Relaxed point defects in Bi2Se3O9 (P21/c)

Each is one defect in a periodic cell, named by the atoms that it adds and removes. Nearby atoms may have rearranged, and its site needn't be the most stable one. Unless it was free, the lattice is the bulk crystal's, which may come from another functional.

N in place of one O atom (Bi16NO71Se24, charge -1), loosely relaxed in r2SCAN:
112
Lattice="0 -9.4705 0 -13.543 0 -0.0032 -6.3881 0 -13.6428" pbc="T T T"
O -15.64 -3.544 -13.621
O -15.665 -8.334 -13.54
Se -15.6 -5.262 -13.406
Se -15.6 -0.577 -13.418
O -7.648 -6.857 -12.708
O -7.654 -2.091 -12.727
O -9.915 -8.511 -12.418
O -9.897 -3.785 -12.429
O -16.772 -5.424 -12.206
O -16.8 -0.809 -12.222
Se -13.129 -7.533 -11.86
Se -6.325 -6.155 -11.882
Se -13.117 -2.832 -11.857
Se -6.361 -1.338 -11.935
O -13.149 -9.198 -11.513
Bi -9.564 -6.419 -11.5
O -13.135 -4.495 -11.47
Bi -9.632 -1.662 -11.452
Bi -16.817 -3.05 -11.068
O -5.602 -2.65 -11.123
O -5.683 -7.469 -11.014
Bi -16.673 -7.932 -10.89
O -14.436 -6.94 -10.931
O -14.425 -2.22 -10.938
O -11.891 -6.949 -10.816
O -11.873 -2.238 -10.85
O -7.36 -5.42 -10.667
O -7.363 -0.718 -10.639
O -8.937 -7.767 -9.806
O -9.016 -3.078 -9.797
O -18.022 -4.619 -9.712
O -18.025 -9.348 -9.608
N -15.461 -9.325 -9.563
O -15.468 -4.61 -9.571
Bi -13.115 -5.387 -9.4
Bi -13.33 -0.595 -9.418
O -10.666 -0.297 -9.45
O -10.778 -5.009 -9.323
Bi -6.731 -8.777 -8.983
Bi -6.765 -4.051 -8.965
O -16.831 -2.219 -8.984
O -16.778 -6.844 -8.897
Se -9.986 -8.484 -8.578
Se -16.783 -5.167 -8.635
Se -16.733 -0.531 -8.602
Se -10.016 -3.709 -8.508
O -13.133 -7.926 -8.268
O -13.13 -3.257 -8.269
O -6.424 -6.136 -8.034
O -6.446 -1.435 -8.034
O -8.688 -9.205 -7.745
O -8.707 -4.476 -7.734
Se -14.321 -7.659 -7.063
Se -14.304 -2.97 -7.066
O -14.2 -1.252 -6.981
O -14.196 -5.945 -6.943
O -5.745 -3.52 -6.657
O -5.727 -8.224 -6.639
Se -5.63 -6.513 -6.555
Se -5.639 -1.8 -6.572
O -11.229 -4.978 -5.922
O -11.238 -0.213 -5.93
O -13.505 -8.056 -5.597
O -13.489 -3.33 -5.592
O -6.83 -6.236 -5.361
O -6.828 -1.523 -5.362
Se -9.924 -5.759 -5.152
Se -9.933 -1.005 -5.172
Se -3.175 -9.027 -5.012
Se -3.173 -4.29 -5.008
Bi -13.157 -5.405 -4.682
Bi -13.152 -0.662 -4.7
O -3.159 -7.368 -4.63
O -3.155 -2.631 -4.629
O -9.153 -9.191 -4.349
Bi -6.824 -8.837 -4.268
O -9.149 -4.461 -4.344
Bi -6.824 -4.087 -4.265
O -4.478 -4.893 -4.088
O -4.479 -0.159 -4.089
O -1.924 -4.907 -3.996
O -1.928 -0.172 -3.993
O -10.915 -6.389 -3.859
O -10.923 -1.646 -3.886
O -12.589 -8.762 -2.987
O -12.596 -4.029 -2.968
O -8.032 -7.27 -2.832
O -8.031 -2.527 -2.837
O -5.481 -7.259 -2.733
O -5.477 -2.523 -2.725
Bi -3.144 -6.457 -2.561
Bi -3.135 -1.725 -2.559
O -14.353 -6.833 -2.498
O -14.344 -2.088 -2.486
O -6.802 -4.996 -2.193
O -6.799 -0.261 -2.189
Bi -10.331 -7.752 -2.114
Bi -10.325 -3.032 -2.14
Se -6.787 -6.654 -1.814
Se -6.786 -1.921 -1.81
Se -13.582 -8.133 -1.693
Se -13.574 -3.386 -1.671
O -3.135 -8.61 -1.451
O -3.126 -3.877 -1.462
O -10.02 -0.949 -1.254
O -10.024 -5.679 -1.239
O -12.284 -7.359 -0.913
O -12.265 -2.611 -0.909
Se -4.33 -8.881 -0.25
Se -4.312 -4.155 -0.251
O -4.21 -5.873 -0.172
O -4.239 -1.123 -0.157

N in place of one O atom (Bi16NO71Se24, charge +1), loosely relaxed in r2SCAN:
112
Lattice="0 -9.4705 0 -13.543 0 -0.0032 -6.3881 0 -13.6428" pbc="T T T"
O -10.563 -1.199 -13.63
O -15.679 -3.611 -13.468
O -15.744 -8.326 -13.444
Se -15.578 -5.333 -13.376
Se -15.589 -0.567 -13.378
O -7.664 -2.102 -12.9
O -7.61 -6.908 -12.747
O -9.833 -8.561 -12.394
O -9.85 -3.822 -12.417
O -16.75 -0.898 -12.161
Se -6.256 -6.101 -12.09
O -16.738 -5.592 -12.146
Se -6.328 -1.404 -12.112
Se -13.103 -2.882 -11.874
Se -13.102 -7.556 -11.834
Bi -9.591 -1.751 -11.574
O -13.11 -9.223 -11.489
Bi -9.515 -6.471 -11.523
O -13.084 -4.526 -11.458
O -5.485 -2.755 -11.465
O -5.528 -7.36 -11.179
Bi -16.674 -3.043 -11.147
Bi -16.766 -7.761 -11.03
O -14.391 -6.962 -10.87
O -14.404 -2.26 -10.947
O -11.853 -2.241 -10.875
O -11.837 -6.971 -10.826
O -7.189 -5.318 -10.837
O -7.259 -0.99 -10.683
O -8.99 -7.912 -9.862
O -15.437 -9.363 -9.554
O -17.987 -9.312 -9.642
O -17.993 -4.653 -9.631
O -15.421 -4.635 -9.519
O -8.902 -3.342 -9.486
Bi -13.146 -5.463 -9.377
Bi -13.096 -0.678 -9.427
O -10.797 -0.321 -9.395
Bi -6.593 -3.749 -9.331
Bi -6.815 -8.893 -9.065
O -10.642 -5.263 -9.121
O -16.798 -2.15 -9.05
O -16.751 -6.871 -8.942
Se -9.993 -8.533 -8.566
Se -16.732 -5.211 -8.582
Se -16.747 -0.502 -8.642
O -13.082 -7.99 -8.305
Se -9.884 -4.04 -8.268
O -13.028 -3.273 -8.273
N -7.459 -5.512 -8.019
O -6.394 -1.378 -8.026
O -8.712 -9.382 -7.84
O -8.517 -4.846 -7.267
Se -14.266 -7.715 -7.095
Se -14.227 -2.968 -7.087
O -6.244 -7.89 -6.952
O -14.158 -5.997 -7.022
O -14.115 -1.253 -6.992
Se -6.168 -6.184 -6.792
O -5.675 -3.401 -6.593
Se -5.621 -1.705 -6.508
O -11.2 -0.258 -5.91
O -11.178 -5.026 -5.842
O -13.462 -8.07 -5.618
O -13.446 -3.335 -5.599
O -6.856 -1.424 -5.351
O -6.967 -6.058 -5.301
Se -9.901 -1.013 -5.113
Se -3.162 -8.975 -5.04
Se -9.912 -5.763 -4.966
Se -3.214 -4.259 -5.034
O -3.136 -7.316 -4.681
Bi -13.159 -5.407 -4.663
O -3.175 -2.597 -4.661
Bi -13.139 -0.669 -4.701
O -9.151 -9.16 -4.316
Bi -6.861 -8.736 -4.256
O -9.199 -4.413 -4.177
Bi -6.848 -3.968 -4.176
O -4.5 -4.859 -4.081
O -4.482 -0.1 -4.14
O -1.963 -4.877 -4.007
O -1.939 -0.142 -3.995
O -10.91 -1.622 -3.819
O -10.989 -6.349 -3.722
O -12.589 -8.751 -2.979
O -12.594 -4.008 -2.982
O -8.054 -7.213 -2.833
O -8.065 -2.45 -2.766
O -5.496 -7.202 -2.744
O -5.507 -2.449 -2.667
Bi -3.149 -6.395 -2.622
O -14.37 -2.079 -2.555
Bi -3.115 -1.677 -2.608
O -14.346 -6.799 -2.531
O -6.818 -0.163 -2.209
Bi -10.381 -7.779 -2.078
O -6.806 -4.947 -2.145
Bi -10.357 -3.021 -2.129
Se -6.797 -6.617 -1.809
Se -6.81 -1.811 -1.773
Se -13.616 -8.118 -1.715
Se -13.608 -3.364 -1.709
O -3.154 -3.951 -1.474
O -3.171 -8.724 -1.448
O -10.038 -5.7 -1.178
O -10.033 -0.94 -1.189
O -12.316 -7.365 -0.902
O -12.32 -2.557 -0.946
Se -4.295 -8.944 -0.197
Se -4.301 -4.214 -0.24
O -4.179 -5.926 -0.106

N in place of one O atom (Bi16NO71Se24, charge +3), loosely relaxed in r2SCAN:
112
Lattice="0 -9.4705 0 -13.543 0 -0.0032 -6.3881 0 -13.6428" pbc="T T T"
O -15.677 -8.331 -13.496
O -15.745 -3.565 -13.505
Se -15.547 -5.269 -13.429
Se -15.574 -0.589 -13.402
O -7.627 -6.624 -12.854
O -7.606 -2.213 -12.598
O -9.785 -8.497 -12.477
O -9.881 -3.827 -12.333
O -16.697 -5.608 -12.201
O -16.73 -0.84 -12.166
Se -6.289 -5.951 -12.086
Se -6.267 -1.367 -11.967
Se -13.044 -7.566 -11.846
Se -13.085 -2.799 -11.805
O -13.052 -9.213 -11.451
Bi -9.622 -6.374 -11.541
Bi -9.515 -1.73 -11.458
O -5.496 -7.349 -11.42
O -13.089 -4.46 -11.438
Bi -16.555 -7.725 -11.183
O -5.516 -2.613 -11.06
Bi -16.727 -2.982 -11.037
O -14.355 -6.95 -10.926
O -14.394 -2.19 -10.882
O -11.799 -6.938 -10.828
O -11.841 -2.199 -10.78
O -7.179 -0.549 -10.709
O -7.175 -5.56 -10.608
O -8.911 -3.045 -9.762
O -18.01 -9.303 -9.736
O -17.957 -4.572 -9.669
O -15.44 -9.312 -9.566
O -8.915 -7.867 -9.604
Bi -6.455 -8.201 -9.508
O -15.41 -4.599 -9.533
Bi -13.075 -5.331 -9.357
O -10.692 -5.002 -9.364
Bi -13.149 -0.666 -9.367
O -10.766 -0.269 -9.251
O -16.778 -6.864 -9.072
Bi -6.656 -4.083 -8.998
O -16.794 -2.052 -8.964
Se -16.729 -5.223 -8.64
Se -16.774 -0.381 -8.645
Se -10.105 -8.374 -8.486
Se -9.922 -3.745 -8.494
O -13.065 -7.959 -8.268
O -13.106 -3.205 -8.264
O -6.351 -6.098 -8.078
O -7.771 -0.43 -7.955
O -8.61 -4.536 -7.762
N -8.881 -0.368 -7.518
Se -14.252 -7.666 -7.072
Se -14.296 -2.929 -7.053
O -14.147 -5.948 -6.969
O -14.208 -1.213 -6.975
O -5.744 -8.319 -6.937
O -5.443 -3.573 -6.768
Se -5.639 -6.658 -6.585
Se -5.114 -2.056 -6.13
O -11.288 -4.993 -5.893
O -11.226 -0.379 -5.948
O -13.464 -8.043 -5.586
O -13.479 -3.267 -5.581
O -6.872 -6.492 -5.419
O -6.486 -1.819 -5.214
Se -10.011 -5.795 -5.104
Se -3.354 -4.482 -5.098
Se -9.967 -1.156 -5.098
Se -3.09 -8.972 -5.028
O -3.697 -2.684 -4.945
Bi -13.208 -5.348 -4.68
Bi -13.146 -0.647 -4.683
O -3.08 -7.332 -4.561
O -9.104 -9.271 -4.503
O -9.25 -4.499 -4.274
Bi -6.835 -8.811 -4.222
O -4.458 -0.149 -4.241
O -4.588 -5.037 -4.094
Bi -6.978 -4.2 -4.113
O -2.075 -4.637 -4.001
O -1.936 -0.24 -3.997
O -11.031 -6.402 -3.826
O -10.975 -1.552 -3.735
O -12.633 -8.727 -2.924
O -8.04 -7.341 -2.879
O -12.679 -3.947 -2.95
O -8.068 -2.607 -2.83
O -5.511 -7.335 -2.689
O -5.525 -2.634 -2.634
O -14.409 -6.773 -2.525
Bi -3.158 -6.465 -2.51
Bi -3.184 -1.706 -2.502
O -14.463 -2.063 -2.365
O -6.804 -0.316 -2.186
Bi -10.436 -7.752 -2.1
O -6.858 -5.091 -2.074
Bi -10.454 -3.023 -2.069
Se -6.839 -6.771 -1.774
Se -6.84 -1.969 -1.783
Se -13.631 -8.05 -1.672
Se -13.663 -3.39 -1.619
O -3.152 -8.672 -1.548
O -3.179 -3.895 -1.378
O -9.985 -5.686 -1.237
O -10.043 -0.949 -1.2
O -12.326 -7.225 -0.934
O -12.36 -2.612 -0.841
Se -4.255 -8.939 -0.248
Se -4.333 -4.171 -0.163
O -4.042 -1.186 -0.209
O -4.201 -5.902 -0.016

N in place of one O atom (Bi16NO71Se24, atomic moments summing to 0.7 μB), loosely relaxed in r2SCAN:
112
Lattice="0 -9.4705 0 -13.543 0 -0.0032 -6.3881 0 -13.6428" pbc="T T T"
O -15.674 -8.33 -13.501
O -15.678 -3.567 -13.533
Se -15.587 -5.283 -13.402
Se -15.582 -0.574 -13.387
O -7.662 -6.836 -12.73
O -7.637 -2.116 -12.729
O -9.911 -8.512 -12.422
O -9.899 -3.782 -12.426
O -16.764 -5.504 -12.184
O -16.744 -0.812 -12.146
Se -6.357 -6.088 -11.928
Se -6.338 -1.354 -11.94
Se -13.137 -7.564 -11.847
Se -13.144 -2.824 -11.841
O -13.112 -9.222 -11.467
Bi -9.586 -6.425 -11.513
O -13.144 -4.484 -11.468
Bi -9.585 -1.693 -11.499
Bi -16.784 -7.788 -11.096
O -5.641 -7.396 -11.094
Bi -16.805 -3.077 -11.073
O -5.581 -2.669 -11.137
O -14.452 -6.948 -10.946
O -14.439 -2.217 -10.898
O -11.902 -6.94 -10.817
O -11.883 -2.225 -10.838
O -7.373 -5.426 -10.665
O -7.346 -0.732 -10.651
O -8.983 -7.799 -9.803
O -9.014 -3.076 -9.788
O -18.049 -9.329 -9.689
N -15.44 -9.339 -9.661
O -17.996 -4.604 -9.659
O -15.458 -4.587 -9.544
Bi -13.109 -5.399 -9.405
Bi -13.105 -0.678 -9.394
O -10.723 -0.285 -9.369
O -10.78 -5.011 -9.325
Bi -6.776 -8.786 -8.969
O -16.737 -6.883 -9.009
O -16.814 -2.133 -8.99
Bi -6.786 -4.064 -8.947
Se -16.755 -5.221 -8.631
Se -16.799 -0.458 -8.649
Se -10.003 -8.451 -8.534
Se -10.019 -3.712 -8.507
O -13.155 -7.97 -8.296
O -13.113 -3.236 -8.276
O -6.441 -6.142 -8.04
O -6.445 -1.409 -8.035
O -8.705 -9.203 -7.729
O -8.713 -4.488 -7.732
Se -14.313 -7.689 -7.065
Se -14.298 -2.958 -7.074
O -14.206 -5.977 -6.972
O -14.191 -1.243 -6.979
O -5.747 -8.233 -6.667
O -5.761 -3.507 -6.665
Se -5.642 -6.519 -6.562
Se -5.644 -1.791 -6.567
O -11.225 -4.975 -5.905
O -11.232 -0.241 -5.914
O -13.489 -8.069 -5.607
O -13.492 -3.33 -5.599
O -6.832 -6.245 -5.363
O -6.827 -1.514 -5.359
Se -9.922 -5.753 -5.133
Se -9.925 -1.012 -5.14
Se -3.178 -9.027 -5.018
Se -3.175 -4.288 -5.014
Bi -13.161 -5.401 -4.678
Bi -13.158 -0.674 -4.684
O -3.161 -7.367 -4.644
O -3.159 -2.629 -4.636
O -9.161 -9.184 -4.322
Bi -6.824 -8.824 -4.251
O -9.155 -4.456 -4.318
Bi -6.823 -4.084 -4.246
O -4.478 -4.891 -4.089
O -4.48 -0.156 -4.091
O -1.926 -4.904 -3.998
O -1.929 -0.167 -4
O -10.921 -6.386 -3.842
O -10.922 -1.646 -3.849
O -12.579 -8.759 -2.984
O -12.588 -4.025 -2.974
O -8.033 -7.266 -2.821
O -8.033 -2.529 -2.818
O -5.481 -7.254 -2.734
O -5.48 -2.52 -2.728
Bi -3.138 -6.459 -2.573
Bi -3.137 -1.718 -2.569
O -14.343 -6.827 -2.509
O -14.343 -2.085 -2.502
O -6.8 -4.995 -2.178
O -6.798 -0.258 -2.18
Bi -10.338 -7.76 -2.133
Bi -10.34 -3.027 -2.134
Se -6.782 -6.655 -1.804
Se -6.781 -1.917 -1.803
Se -13.578 -8.126 -1.694
Se -13.583 -3.384 -1.683
O -3.133 -8.619 -1.457
O -3.131 -3.879 -1.459
O -10.024 -5.678 -1.219
O -10.03 -0.955 -1.198
O -12.278 -7.352 -0.915
O -12.277 -2.61 -0.913
Se -4.322 -8.892 -0.254
Se -4.316 -4.154 -0.255
O -4.211 -5.871 -0.158
O -4.214 -1.135 -0.152

N in place of one O atom (Bi16NO71Se24, charge +2, atomic moments summing to 0.7 μB), loosely relaxed in r2SCAN:
112
Lattice="0 -9.4705 0 -13.543 0 -0.0032 -6.3881 0 -13.6428" pbc="T T T"
O -15.681 -3.606 -13.46
O -15.756 -8.327 -13.448
Se -15.586 -5.331 -13.366
Se -15.589 -0.567 -13.387
O -7.685 -1.98 -12.902
O -7.642 -6.878 -12.698
O -9.864 -3.754 -12.451
O -9.868 -8.542 -12.399
O -16.758 -0.901 -12.177
O -16.759 -5.579 -12.143
Se -6.351 -1.332 -12.088
Se -6.298 -6.054 -12.038
Se -13.142 -7.549 -11.857
Se -13.127 -2.862 -11.877
Bi -9.673 -1.656 -11.638
O -13.146 -9.212 -11.5
Bi -9.56 -6.44 -11.543
O -13.085 -4.504 -11.46
O -5.536 -2.712 -11.444
Bi -16.659 -3.014 -11.17
O -5.575 -7.311 -11.118
Bi -16.794 -7.731 -11.04
O -14.443 -6.956 -10.905
O -14.426 -2.26 -10.931
O -11.869 -2.194 -10.905
O -11.885 -6.959 -10.845
O -7.226 -5.241 -10.799
O -7.266 -0.95 -10.631
O -8.995 -7.81 -9.831
O -18.014 -9.29 -9.657
O -15.466 -9.349 -9.554
O -18.044 -4.632 -9.637
O -15.463 -4.588 -9.527
Bi -13.214 -5.466 -9.402
Bi -6.523 -3.595 -9.394
Bi -13.103 -0.625 -9.42
O -10.792 -0.253 -9.409
O -8.91 -3.326 -9.303
O -10.771 -5.166 -9.183
Bi -6.797 -8.847 -9.071
O -16.852 -2.131 -9.068
O -16.771 -6.831 -8.952
Se -10 -8.47 -8.553
Se -16.768 -5.174 -8.591
Se -16.78 -0.485 -8.648
O -13.111 -7.977 -8.306
O -12.966 -3.307 -8.275
Se -9.983 -4.048 -8.248
N -7.332 -5.476 -7.955
O -6.388 -1.335 -8.038
O -8.702 -9.295 -7.826
O -8.52 -5.505 -7.449
Se -14.286 -7.708 -7.077
Se -14.161 -2.977 -7.089
O -14.177 -5.992 -7.006
O -14.047 -1.263 -7.007
O -5.989 -7.978 -6.909
O -5.752 -3.456 -6.754
Se -5.944 -6.313 -6.629
Se -5.631 -1.767 -6.535
O -11.109 -5.156 -5.91
O -11.186 -0.222 -5.88
O -13.461 -8.062 -5.615
O -13.374 -3.344 -5.605
O -6.84 -1.518 -5.356
O -6.888 -6.195 -5.245
Se -3.167 -4.262 -5.051
Se -9.899 -1.009 -5.097
Se -3.174 -8.996 -5.043
Se -9.878 -5.84 -4.948
O -3.157 -7.332 -4.695
Bi -13.127 -5.432 -4.671
O -3.157 -2.602 -4.67
Bi -13.126 -0.672 -4.7
O -9.147 -9.185 -4.261
Bi -6.854 -8.788 -4.183
O -9.167 -4.434 -4.248
O -4.468 -4.876 -4.13
Bi -6.849 -3.978 -4.143
O -4.48 -0.124 -4.124
O -1.923 -4.886 -4.025
O -1.938 -0.145 -4.005
O -10.92 -1.655 -3.83
O -10.979 -6.323 -3.689
O -12.581 -8.759 -2.975
O -12.586 -4.027 -2.97
O -8.036 -7.251 -2.798
O -8.045 -2.48 -2.776
O -5.489 -7.226 -2.727
O -5.499 -2.487 -2.677
O -14.333 -6.802 -2.555
Bi -3.125 -6.394 -2.642
O -14.359 -2.089 -2.572
Bi -3.095 -1.684 -2.624
Bi -10.392 -7.789 -2.054
O -6.802 -4.962 -2.137
Bi -10.378 -3.033 -2.124
O -6.793 -0.209 -2.142
Se -6.782 -6.631 -1.786
Se -6.793 -1.87 -1.755
Se -13.619 -8.125 -1.723
Se -13.605 -3.371 -1.712
O -3.148 -3.949 -1.499
O -3.157 -8.696 -1.448
O -10.037 -5.699 -1.169
O -10.023 -0.947 -1.201
O -12.328 -7.38 -0.89
O -12.317 -2.56 -0.948
Se -4.303 -4.193 -0.268
Se -4.311 -8.888 -0.232
O -4.178 -5.904 -0.112
O -4.234 -1.152 -0.009
